Relaxed surfaces of TcHf2B2 (P4/mbm)

Miller indices refer to the conventional cell with roughly a = 6.2 Å, c = 3.4 Å. A slab's termination, or an adsorbate's site, needn't be the most stable one. Unless it was free, the lattice is the bulk crystal's, which may come from another functional.

A (201) slab (20 B, 20 Hf and 10 Tc atoms), relaxed in r2SCAN:
50
Lattice="6.1992 0 0 0 9.1508 0 0 0 25.0711" pbc="T T F"
B 5.471 0.776 7.665
Hf 4.285 2.937 7.716
B 3.827 5.351 7.665
Hf 5.014 7.513 7.716
Tc 3.173 0.339 8.038
Tc 6.126 4.915 8.038
Hf 1.093 2.349 8.282
Hf 2.007 6.925 8.282
B 2.468 4.504 8.372
B 0.632 9.079 8.372
B 5.547 3.272 9.772
B 3.752 7.847 9.772
Hf 5.058 0.829 10.009
Hf 4.24 5.404 10.009
Tc 3.107 2.832 10.225
Tc 6.192 7.407 10.225
Hf 1.958 0.273 10.536
Hf 1.142 4.849 10.536
B 0.659 2.413 10.712
B 2.441 6.988 10.712
B 3.737 1.18 12.062
B 5.561 5.755 12.062
Hf 5.073 3.317 12.241
Hf 4.226 7.892 12.241
Tc 0 0.752 12.536
Tc 3.1 5.327 12.536
Hf 1.973 2.762 12.83
Hf 1.126 7.337 12.83
B 2.462 0.323 13.009
B 0.638 4.899 13.009
B 3.758 3.665 14.359
B 5.541 8.241 14.359
Hf 4.242 1.23 14.535
Hf 5.057 5.805 14.535
Tc 0.007 3.247 14.846
Tc 3.093 7.822 14.846
Hf 1.141 0.674 15.062
Hf 1.959 5.249 15.062
B 2.447 2.807 15.299
B 0.653 7.382 15.299
B 5.568 1.575 16.699
B 3.731 6.15 16.699
Hf 4.192 3.729 16.789
Hf 5.106 8.305 16.789
Tc 3.026 1.164 17.033
Tc 0.074 5.739 17.033
B 0.728 0.727 17.406
Hf 1.185 3.141 17.355
B 2.372 5.303 17.406
Hf 1.914 7.717 17.355

A (211) slab (40 B, 40 Hf and 20 Tc atoms), relaxed in r2SCAN:
100
Lattice="9.1508 0 0 -4.1997 13.2104 0 0 0 25.6992" pbc="T T F"
Tc 8.852 0.013 7.7
Hf 2.33 12.201 8.247
Hf -0.068 5.686 8.254
B 6.634 6.045 8.366
B -0.133 12.635 8.365
Hf 4.451 4.874 8.516
B 5.345 9.529 8.532
Hf -2.235 11.431 8.497
B 2.855 2.928 8.56
Tc 7.08 3.784 8.605
Tc 0.339 10.342 8.631
Hf 0.479 2.501 8.717
Hf 2.939 9.066 8.7
B 4.484 11.017 8.747
B 7.489 1.206 8.912
Hf 5.002 1.773 8.919
B 2.03 4.376 8.864
Hf -1.674 8.373 8.928
B 0.754 7.918 9.012
Tc 2.519 0.781 9.519
Tc 4.991 7.404 9.578
Hf 2.381 6.439 10.241
B 6.567 0.354 10.298
B -0.09 6.974 10.309
Hf 4.841 13.017 10.28
B 5.386 3.709 10.453
B -1.297 10.308 10.48
Tc 0.356 4.495 10.67
Hf 6.96 5.665 10.661
Tc 2.814 11.064 10.682
Hf 0.267 12.258 10.666
Hf 2.949 3.323 10.896
B 4.516 5.264 10.911
Hf 5.409 9.919 10.886
B -2.174 11.864 10.912
B 0.802 2.004 11.077
Hf 7.506 2.532 11.076
B 3.278 8.619 11.078
Hf 0.82 9.137 11.114
Tc 4.952 1.578 11.75
Tc -1.728 8.19 11.784
B -0.055 1.135 12.433
B 2.418 7.725 12.413
Hf 2.374 0.62 12.459
Hf 4.855 7.223 12.47
B -1.281 4.486 12.609
B 1.195 11.091 12.613
Hf 0.281 6.437 12.733
Hf 2.759 13.041 12.729
Tc 2.851 5.27 12.85
Tc 5.327 11.875 12.85
Hf 5.422 4.103 12.966
Hf -1.256 10.709 12.97
B 6.984 6.055 13.09
B 0.308 12.659 13.086
Hf 0.848 3.317 13.229
Hf 3.329 9.92 13.24
B 3.285 2.816 13.286
B 5.758 9.406 13.266
Tc 7.43 2.351 13.915
Tc 0.751 8.962 13.949
Hf 4.883 1.403 14.585
B 2.424 1.921 14.621
Hf -1.803 8.008 14.623
B 4.901 8.536 14.622
Hf 0.293 0.621 14.813
B 1.187 5.276 14.789
Hf 2.753 7.217 14.803
B 3.677 11.887 14.787
Hf -1.257 4.876 15.038
Tc 5.347 6.046 15.03
Hf 1.236 11.493 15.033
Tc -1.311 12.687 15.017
B 7 0.232 15.22
B 0.317 6.831 15.246
B 5.793 3.567 15.391
B -0.864 10.186 15.401
Hf -3.338 10.733 15.419
Hf 3.321 4.101 15.458
Tc 0.712 3.136 16.121
Tc 3.183 9.76 16.18
B 4.949 2.623 16.687
Hf 7.376 2.167 16.771
B 3.673 6.165 16.835
Hf 0.701 8.768 16.78
B -1.786 9.334 16.787
Hf 2.764 1.474 16.999
Hf 5.224 8.039 16.982
B -2.981 12.734 16.953
Tc 5.364 0.198 17.068
Tc -1.377 6.756 17.094
B 2.848 7.612 17.139
B 0.358 1.011 17.167
Hf 1.251 5.666 17.183
Hf 3.738 12.32 17.203
B -0.931 4.496 17.333
B 1.636 11.116 17.334
Hf 5.771 4.854 17.445
Hf -0.827 11.549 17.452
Tc -3.149 10.527 17.999

A (301) slab (24 B, 24 Hf and 12 Tc atoms), relaxed in r2SCAN:
60
Lattice="6.1992 0 0 0 11.8479 0 0 0 25.7873" pbc="T T F"
B 3.859 8.778 7.795
Tc 6.008 8.604 8.134
Hf 2.053 10.651 8.106
Hf 4.257 6.476 8.219
B 5.48 4.408 8.541
B 2.419 8.288 8.526
Hf 1.067 6.113 8.83
Hf 5.038 2.048 9.039
Tc 3.165 4.094 8.969
B 0.632 3.747 9.395
B 3.753 11.805 9.374
Hf 1.994 1.642 9.717
Tc 0.033 11.456 9.806
Hf 4.272 9.477 9.986
B 5.547 7.309 10.124
B 2.453 11.111 10.399
Hf 1.129 9.013 10.603
Tc 3.101 6.966 10.655
Hf 5.062 4.944 10.828
B 3.758 2.806 10.997
B 0.661 6.643 11.203
Hf 1.962 4.509 11.446
Tc 6.198 2.459 11.527
Hf 4.231 0.461 11.7
B 5.558 10.173 11.943
B 2.452 2.147 12.096
Hf 1.133 0.035 12.377
Tc 3.096 9.85 12.479
Hf 5.079 7.821 12.56
B 3.737 5.693 12.764
B 0.637 9.518 13.024
Hf 1.979 7.39 13.227
Tc 6.196 5.361 13.309
Hf 4.233 3.328 13.41
B 5.552 1.216 13.691
B 2.459 5.038 13.844
Hf 1.131 2.902 14.087
Tc 3.098 0.905 14.261
Hf 5.061 10.702 14.341
B 3.761 8.568 14.584
B 0.659 0.557 14.79
Hf 1.962 10.267 14.959
Tc 0.002 8.245 15.132
Hf 4.229 6.198 15.185
B 5.553 4.1 15.388
B 2.447 7.902 15.664
Hf 1.173 5.734 15.801
Tc 3.133 3.755 15.981
Hf 5.094 1.721 16.07
B 0.653 3.406 16.414
B 3.731 11.464 16.392
Hf 1.939 1.315 16.748
Tc 0.065 11.117 16.819
Hf 4.167 9.098 16.958
B 2.38 10.803 17.246
B 5.519 6.923 17.261
Hf 1.157 8.735 17.568
Hf 5.153 4.56 17.681
Tc 2.908 6.607 17.653
B 0.759 6.433 17.992

A (110) slab (12 B, 12 Hf and 6 Tc atoms), relaxed in r2SCAN with the first 10 atoms held:
30
Lattice="3.3655 0 0 0 8.767 0 0 0 27.4556" pbc="T T F"
Hf 1.683 2.192 11.884
Tc 0 0 12.466
Tc 0 4.384 12.466
Hf 1.683 6.575 13.049
B 0 2.192 13.743
Hf 1.683 0.583 14.658
Hf 1.683 3.801 14.658
B 0 5.661 14.658
B 0 7.49 14.658
B 0 2.192 15.572
Hf 1.683 6.575 7.584
Tc 0 4.451 8.156
Tc 0 8.7 8.156
Hf 1.683 2.192 8.628
B 0 6.575 9.38
B 0 1.273 10.236
B 0 3.11 10.236
Hf 1.683 4.97 10.279
Hf 1.683 8.18 10.279
B 0 6.575 11.213
Hf 1.683 6.575 16.29
Tc 0 4.411 16.891
Tc 0 8.74 16.891
Hf 1.683 2.192 17.351
B 0 6.575 18.092
B 0 1.374 18.821
B 0 3.01 18.821
Hf 1.683 4.976 19.156
Hf 1.683 8.175 19.156
B 0 6.575 19.801
